Relaxed structures: InPt on amorphous ZrO2

The learned potential PET-MAD made the oxide and the electrode by melting and quenching. DFT then relaxed the atoms toward forces of 0.1 eV/Å.

A periodic stack of oxide and electrode (In30O84Pt29Zr42), relaxed in r2SCAN:
185
Lattice="10.5 0 0 0 10.5 0 0 0 26.3325" pbc="T T T"
Zr 6.583 8.341 0.185
Zr 7.909 1.678 0.418
Zr 4.015 10.405 0.433
Zr 3.636 3.315 0.602
O 0.276 5.194 0.698
O 7.1 10.329 0.901
O 7.245 3.641 0.956
Zr 9.803 6.786 1.129
O 1.777 2.585 1.19
O 5.867 6.546 1.177
O 9.662 2.653 1.318
O 4.864 8.846 1.419
O 2.184 10.167 1.36
O 8.05 8.116 1.75
O 4.605 1.503 1.759
O 2.345 7.425 1.785
O 10.261 0.031 1.894
O 3.996 4.743 2.008
Zr 4.203 7.116 2.386
O 8.649 5.566 2.453
O 7.708 1.541 2.605
Zr 8.365 9.892 2.568
Zr 0.745 1.88 2.731
Zr 8.15 3.599 2.847
O 10.282 7.684 3.042
Zr 1.554 8.865 2.963
Zr 5.695 1.199 3.558
O 3.46 8.613 3.748
O 9.978 3.094 3.814
O 6.093 3.308 3.795
O 6.634 9.93 3.765
O 2.408 2.918 3.868
O 1.341 0.317 3.982
Zr 3.983 4.385 4.005
O 5.142 6.224 4.184
Zr 8.859 6.601 4.179
O 2.557 5.797 4.256
O 9.159 9.974 4.503
O 4.114 0.675 4.786
O 8.112 4.565 4.77
O 7.541 7.667 5.234
O 1.331 8.481 5.329
O 10.255 5.94 5.393
O 6.791 1.355 5.536
Zr 2.713 1.991 5.656
O 4.347 3.279 5.721
Zr 3.487 9.315 5.658
Zr 10.073 3.772 5.775
Zr 7.428 9.918 5.765
Zr 0.28 10.353 5.815
O 0.508 1.913 5.941
Zr 6.678 3.455 5.935
Zr 1.751 6.345 5.902
Zr 5.751 6.942 6.048
O 5.488 9.101 6.157
O 3.63 7.217 6.351
O 1.454 4.392 6.478
O 2.28 0.152 6.578
O 6.082 5.152 6.758
O 8.521 3.348 6.973
O 9.122 10.163 6.984
Pt 3.278 7.819 8.394
In 2.028 3.092 8.494
In 9.463 6.559 8.652
In 5.252 9.812 8.803
Pt 7.332 8.07 8.854
In 8.79 10.451 9.134
In 8.638 3.246 9.254
Pt 6.582 1.555 9.384
In 5.377 6.365 9.649
In 1.466 9.855 9.553
Pt 0.218 1.681 10.044
Pt 0.331 4.632 10.026
Pt 3.341 4.584 10.365
In 1.789 6.829 10.589
In 4.357 2.134 10.725
Pt 6.471 4.085 10.806
Pt 9.701 8.502 10.807
Pt 3.628 8.848 10.788
In 7.026 8.885 11.403
In 8.954 5.453 11.828
Pt 2.455 0.579 12.014
In 7.255 1.818 12.088
In 1.496 3.164 12.086
Pt 6.54 6.382 12.28
Pt 5.188 0.127 12.416
In 10.17 0.334 12.415
Pt 1.126 8.451 12.666
In 4.362 4.973 12.846
Pt 0.84 5.697 13.013
In 4.664 8.102 13.138
Pt 8.633 8.143 13.475
Pt 7.469 4.06 13.66
In 3.992 1.861 14.078
Pt 8.72 1.701 14.282
Pt 1.244 1.705 14.527
Pt 2.711 6.962 14.492
In 6.906 10.107 14.627
Pt 2.542 4.18 14.68
In 10.119 3.973 14.771
In 2.444 9.676 14.8
In 6.817 6.489 14.965
Pt 10.139 9.926 15.014
In 0.088 7.203 15.163
Pt 5.221 3.889 15.323
Pt 4.849 8.551 15.847
Pt 7.842 3.645 16.309
Pt 8.408 8.288 16.417
In 3.755 6.003 16.709
In 9.233 1.359 16.905
Pt 0.937 5.227 16.9
Pt 1.4 0.427 16.99
In 2.177 2.899 17.212
Pt 6.78 0.077 17.454
Pt 6.259 5.51 17.459
In 8.953 5.811 17.643
In 5.653 2.592 17.668
In 3.922 10.344 17.681
In 10.439 9.009 18.053
In 6.403 8.015 18.209
O 2.221 6.63 19.269
O 1.318 3.435 19.819
O 4.999 3.511 19.764
O 9.517 6.359 19.838
O 3.976 9.318 19.766
Zr 0.78 5.408 19.933
O 8.274 2.265 20.035
Zr 7.681 0.158 20.1
O 7.457 8.631 20.103
O 9.847 0.128 20.29
Zr 10.251 2.315 20.582
Zr 3.384 7.513 20.58
O 5.96 1.036 20.687
O 3.049 1.778 20.829
Zr 6.676 3.335 20.874
Zr 3.398 3.713 21.095
O 4.582 6.111 21.228
Zr 8.212 7.068 21.248
Zr 4.175 0.249 21.255
O 9.838 4.047 21.448
O 7.265 5.179 21.5
O 2.024 5.297 21.633
O 1.834 8.253 21.694
Zr 0.361 9.804 21.891
O 9.569 8.318 22.108
O 10.37 1.444 22.425
O 5.144 3.75 22.358
O 4.396 8.914 22.444
O 6.639 7.667 22.511
O 7.715 10.438 22.49
O 2.273 10.459 22.625
O 7.558 2.61 22.715
O 2.734 3.27 23.09
Zr 5.632 6.02 23.051
O 4.783 0.988 23.157
O 8.892 6.274 23.169
Zr 8.839 4.276 23.264
Zr 6.219 9.464 23.513
O 3.628 6.549 23.722
Zr 2.714 8.433 23.657
Zr 2.007 5.225 23.782
Zr 8.858 0.999 23.857
O 10.386 9.796 23.938
Zr 2.603 1.451 23.951
Zr 5.729 2.664 24.066
O 6.911 4.618 24.133
O 1.131 7.17 24.064
O 0.179 4.539 24.196
Zr 9.535 7.819 24.296
O 7.782 8.881 24.753
O 6.931 1.31 24.926
O 9.022 2.892 24.951
O 5.916 6.876 24.969
O 1.047 1.587 25.163
O 2.527 9.814 25.187
O 5.213 9.509 25.285
O 3.937 1.677 25.516
O 5.109 3.937 25.625
O 2.38 4.196 25.574
O 9.266 0.508 25.825
O 8.43 6.487 25.94
Zr 0.346 3.48 26.053
Zr 6.67 5.293 26.131
O 10.425 8.329 26.216
Zr 0.616 10.237 26.189

A periodic stack of oxide and electrode (In30O84Pt29Zr42), relaxed in r2SCAN:
185
Lattice="10.5 0 0 0 10.5 0 0 0 27.0035" pbc="T T T"
O 8.902 3.865 0.043
Zr 6.375 5.894 0.049
O 3.854 2.857 0.134
Zr 8.113 8.921 0.057
Zr 7.789 2.068 0.203
Zr 3.602 8.157 0.225
Zr 1.523 5.178 0.252
O 0.453 0.633 0.494
O 5.911 1.337 0.801
Zr 1.963 1.998 0.784
O 8.37 0.256 0.919
O 4.685 6.447 0.865
O 6.595 3.974 1.079
O 7.876 6.341 1.414
O 2.276 6.798 1.398
O 6.543 8.669 1.369
O 10.444 5.747 1.537
O 1.783 3.768 1.838
O 3.483 0.974 1.867
Zr 4.949 3.082 1.851
O 9.305 8.621 1.854
Zr 8.751 4.578 2.023
Zr 5.412 10.268 2.148
Zr 9.899 0.17 2.269
O 8.617 2.338 2.27
O 3.867 8.8 2.346
Zr 0.544 7.345 2.683
O 1.024 1.457 2.842
O 1.023 9.358 2.802
O 4.102 4.527 2.975
Zr 3.916 6.521 3.01
Zr 7.58 7.798 3.023
O 5.605 1.806 3.263
O 5.996 6.555 3.264
Zr 2.568 0.055 3.461
O 6.909 9.728 3.533
O 9.985 4.022 3.587
Zr 1.401 3.34 3.907
O 7.417 4.269 3.85
O 9.436 7.033 3.948
O 2.023 6.788 3.995
O 9.228 0.456 4.21
Zr 8.58 2.531 4.314
O 3.004 2.09 4.36
O 4.393 10.265 4.464
Zr 6.306 5.558 5.074
O 4.307 6.414 5.128
O 7.273 7.721 5.138
Zr 4.904 2.104 5.186
O 10.44 2.329 5.397
O 1.87 10.151 5.408
O 7.075 1.509 5.481
Zr 7.286 9.941 5.508
O 1.763 4.429 5.556
O 5.364 3.91 5.91
Zr 0.116 0.32 5.966
Zr 2.446 6.336 6.103
Zr 9.127 7.18 6.065
O 9.152 9.326 6.215
O 7.995 5.492 6.313
O 0.544 6.946 6.309
Zr 3.9 9.733 6.382
O 4.103 1.189 6.835
O 5.83 9.523 6.755
O 3.021 8.083 7.152
In 0.761 3.581 7.358
In 5.099 4.172 8.252
Pt 0.447 1.078 8.403
In 7.821 5.163 8.493
In 3.008 1.986 8.63
Pt 2.632 4.89 8.778
Pt 0.054 6.233 8.977
Pt 8.053 7.805 9.064
In 10.377 9.09 9.06
Pt 9.44 3.194 9.299
Pt 5.528 6.632 9.274
In 2.55 7.509 9.312
In 6.283 9.675 9.825
Pt 8.632 0.611 9.9
Pt 5.275 2.034 10.158
In 0.895 4.558 10.961
In 0.538 1.366 11.081
In 7.488 3.403 11.12
Pt 4.277 8.276 11.133
In 9.062 6.576 11.175
Pt 2.93 2.78 11.272
In 4.514 5.411 11.371
Pt 1.425 9.249 11.452
In 3.971 0.264 11.833
Pt 6.876 0.919 12.023
In 9.213 9.477 12.161
Pt 9.351 4.559 12.849
Pt 5.415 3.495 12.966
In 5.997 8.322 13.148
In 2.625 7.544 13.215
Pt 0.815 2.803 13.274
Pt 2.576 4.808 13.272
In 8.817 1.866 13.669
Pt 8.524 7.242 13.65
Pt 3.312 1.852 13.879
In 1.217 0.131 13.959
Pt 4.798 6.04 14.216
In 7.254 4.878 14.442
Pt 7.716 9.975 14.363
In 5.736 1.204 14.639
In 0.448 6.024 14.653
Pt 9.77 3.57 15.647
Pt 1.474 8.478 15.581
In 2.296 3.53 15.705
Pt 5.093 3.781 15.833
Pt 6.648 7.689 15.773
Pt 3.5 10.365 15.792
Pt 9.843 0.716 15.994
In 3.959 7.719 16.095
In 9.284 8.63 16.104
Pt 8.823 6.051 16.413
In 7.782 2.312 16.897
In 5.913 9.729 17.214
In 6.317 5.588 17.442
Pt 5.294 1.716 17.507
In 1.455 10.389 17.547
Pt 0.819 2.442 17.634
In 10.398 4.893 18.137
In 3.145 2.647 18.81
Zr 6.253 1.189 19.976
O 7.759 10.411 20.021
O 7.575 2.701 20.075
O 2.892 4.401 20.348
O 5.159 6.386 20.28
O 4.77 2.438 20.938
Zr 4.782 4.569 21.034
O 1.245 6.885 21.044
O 7.515 7.846 21.007
O 0.167 9.858 21.129
O 5.199 10.155 21.106
O 0.162 2.879 21.196
Zr 1.089 4.917 21.23
Zr 5.412 8.072 21.319
O 9.394 5.092 21.378
Zr 8.685 9.56 21.534
Zr 8.639 3.131 21.642
O 2.562 10.373 21.885
O 6.819 4.586 22.058
Zr 1.511 8.566 22.116
Zr 0.814 1.17 22.263
Zr 8.063 6.332 22.299
O 3.592 7.819 22.308
O 9.078 1.086 22.395
Zr 4.215 1.018 22.514
O 2.539 2.234 22.643
O 9.581 7.832 22.716
O 6.351 1.758 22.805
O 4.39 4.834 22.984
O 1.776 4.933 23.119
O 6.12 7.296 23.097
O 7.432 9.643 23.205
O 0.7 10.175 23.742
O 8.215 3.218 23.751
Zr 6.05 3.656 23.905
Zr 3.362 6.445 23.922
O 1.563 7.486 23.924
O 0.455 2.676 23.958
Zr 7.77 1.004 24.098
O 8.86 5.705 24.108
O 4.779 10.402 24.226
O 4.279 2.539 24.35
Zr 2.352 3.373 24.422
Zr 10.175 7.189 24.6
Zr 6.012 8.741 24.593
Zr 9.684 3.772 25.134
O 4.334 7.627 25.285
O 6.154 4.938 25.356
O 6.515 2.184 25.473
O 2.846 5.229 25.537
O 9.088 1.67 25.629
O 7.137 10.137 25.68
Zr 0.922 10.221 25.718
O 0.166 5.634 25.814
O 9.755 8.754 25.804
O 2.515 1.048 25.86
O 7.096 7.517 25.918
Zr 4.683 1.176 26.016
O 1.169 3.323 26.309
O 1.891 8.703 26.436
O 4.622 9.84 26.984

A periodic stack of oxide and electrode (In30O84Pt29Zr42), relaxed in r2SCAN:
185
Lattice="10.5 0 0 0 10.5 0 0 0 26.9367" pbc="T T T"
O 4.597 2.662 0.033
Zr 7.141 5.836 0.257
Zr 3.685 7.539 0.449
Zr 8.976 9.138 0.352
O 2.651 0.615 0.647
O 4.9 9.182 0.633
O 8.558 2.466 0.73
Zr 9.943 4.143 0.657
O 1.197 2.832 0.877
O 5.265 6.384 1.003
Zr 6.519 2.438 1.103
O 7.501 7.814 1.093
O 1.958 8.399 1.075
O 0.036 0.07 1.158
O 0.902 5.355 1.151
O 5.388 0.929 1.745
O 6.411 4.37 1.695
O 9.961 7.981 1.702
O 3.339 4.127 1.887
O 8.566 5.442 1.87
O 7.983 10.264 1.86
Zr 6.083 9.586 2.335
Zr 1.958 10.078 2.296
Zr 1.137 6.846 2.402
Zr 9.388 1.281 2.579
O 3.344 6.972 2.576
Zr 4.691 5.293 2.739
O 9.905 3.335 2.75
Zr 1.695 3.192 3.046
Zr 8.444 7.318 3.027
O 7.476 2.153 3.122
O 0.933 1.084 3.294
O 3.804 9.723 3.336
Zr 7.882 4.17 3.496
O 6.385 7.985 3.562
O 3.343 2.215 3.698
O 1.854 5.083 3.809
O 10.244 6.584 3.813
O 1.451 8.607 3.805
O 5.779 4.078 3.995
O 6.227 0.04 4.261
O 7.826 5.913 4.535
O 9.252 0.929 4.589
Zr 3.469 7.821 4.584
O 8.761 8.576 4.605
O 4.428 6.019 4.73
Zr 4.158 0.834 4.782
O 0.931 3.072 5.108
Zr 7.408 1.528 5.323
O 8.116 3.51 5.434
Zr 0.115 7.889 5.436
Zr 6.851 8.72 5.563
Zr 0.568 1.094 5.703
O 2.522 0.559 5.81
O 5.409 2.137 5.834
Zr 1.434 4.931 5.779
O 2.024 7.039 5.759
Zr 4.946 4.217 5.873
O 4.742 8.71 5.899
O 10.192 5.977 6.434
O 0.225 9.616 6.362
O 3.087 4.254 6.584
Zr 8.14 5.459 6.621
O 7.306 10.398 6.571
O 7.561 7.356 6.865
O 6.292 4.797 7.126
Pt 9.73 1.832 8.041
In 4.299 8.165 8.203
In 0.504 10.098 8.56
In 7.425 0.314 8.695
In 7.562 3.148 9.129
In 3.929 3.432 9.56
In 7.933 7.785 9.568
In 0.627 5.991 9.685
Pt 3.437 5.995 9.726
Pt 2.023 8.302 9.687
Pt 8.63 5.291 10.067
Pt 5.719 9.34 10.069
In 3.31 0.178 10.31
Pt 5.724 1.736 10.511
In 5.976 5.632 10.559
Pt 9.156 9.966 10.572
In 0.261 1.743 10.88
In 4.026 7.891 11.706
Pt 2.725 2.322 11.818
In 0.357 8.294 11.808
Pt 0 4.234 11.921
In 2.812 5.009 12.145
Pt 7.317 3.807 12.182
In 7.6 0.915 12.328
Pt 7.039 8.421 12.335
Pt 8.728 6.306 12.555
Pt 5.051 10.289 12.643
Pt 10.034 0.091 13.105
Pt 5.663 5.949 13.239
In 5.044 2.567 13.257
In 2.57 0.379 13.715
Pt 3.15 6.959 14.045
In 9.786 2.537 14.144
In 0.382 6.05 14.056
Pt 1.654 3.667 14.193
In 8.737 8.425 14.408
Pt 1.158 8.698 14.421
In 5.502 8.267 14.663
Pt 7.221 2.198 14.849
In 7.643 4.922 14.82
In 4.096 4.855 15.322
Pt 5.207 0.362 15.38
Pt 9.321 0.299 15.782
Pt 3.366 2.27 15.758
Pt 10.041 4.497 16.112
Pt 3.261 8.848 16.212
Pt 1.632 6.518 16.411
In 1.426 0.371 16.522
Pt 7.23 8.351 16.728
Pt 10.239 8.384 16.765
In 5.669 2.996 17.187
Pt 6.109 5.73 17.188
Pt 7.101 0.758 17.323
In 1.834 3.897 17.354
In 9.177 2.462 17.495
In 8.769 6.261 17.656
In 3.744 6.8 17.926
In 5.1 9.636 17.905
In 8.901 9.731 18.593
O 8.223 5.756 19.859
Zr 6.185 5.487 20.068
O 4.461 9.768 20.062
O 5.987 3.479 20.189
O 2.84 2.449 20.428
O 10.326 9.969 20.425
O 2.175 7.738 20.546
O 0.504 4.806 20.658
O 4.029 5.534 20.678
O 5.864 7.576 20.74
Zr 2.385 4.306 20.859
Zr 3.519 0.726 21.045
O 7.706 0.542 21.126
O 8.823 2.924 21.263
Zr 6.245 9.637 21.337
Zr 9.204 5.018 21.461
Zr 3.93 7.45 21.479
Zr 0.666 8.444 21.62
Zr 6.864 2.536 21.679
Zr 9.72 0.977 21.753
O 5.284 1.046 21.868
O 6.978 4.936 22.109
O 2.259 10.202 22.177
O 9.905 6.952 22.407
O 0.653 2.181 22.513
O 4.663 9.018 22.699
O 2.356 4.537 22.863
O 10.242 9.767 22.942
O 7.219 8.944 23.047
O 4.761 6.433 23.242
O 2.202 7.69 23.169
O 9.481 4.552 23.54
O 8.555 1.18 23.571
O 6.65 2.91 23.712
Zr 0.816 3.51 23.931
Zr 2.861 9.497 24.018
Zr 6.06 4.839 24.104
Zr 8.748 9.737 24.272
Zr 3.057 6.039 24.406
Zr 5.822 8.402 24.507
Zr 9.838 6.346 24.566
O 4.266 4.445 24.887
O 1.059 5.52 24.857
O 4.564 10.252 24.92
O 6.631 6.558 25.198
O 1.578 10.37 25.183
Zr 8 2.278 25.282
O 2.074 2.651 25.34
O 3.788 7.889 25.269
O 9.693 8.225 25.401
O 10.06 2.917 25.638
O 7.241 9.187 25.648
O 9.3 0.379 25.928
O 7.016 4.056 25.979
O 6.594 1.282 26.291
O 9.106 5.602 26.3
Zr 0.773 1.192 26.422
O 2.984 5.833 26.506
Zr 4.535 0.603 26.745
Zr 3.018 3.802 26.795
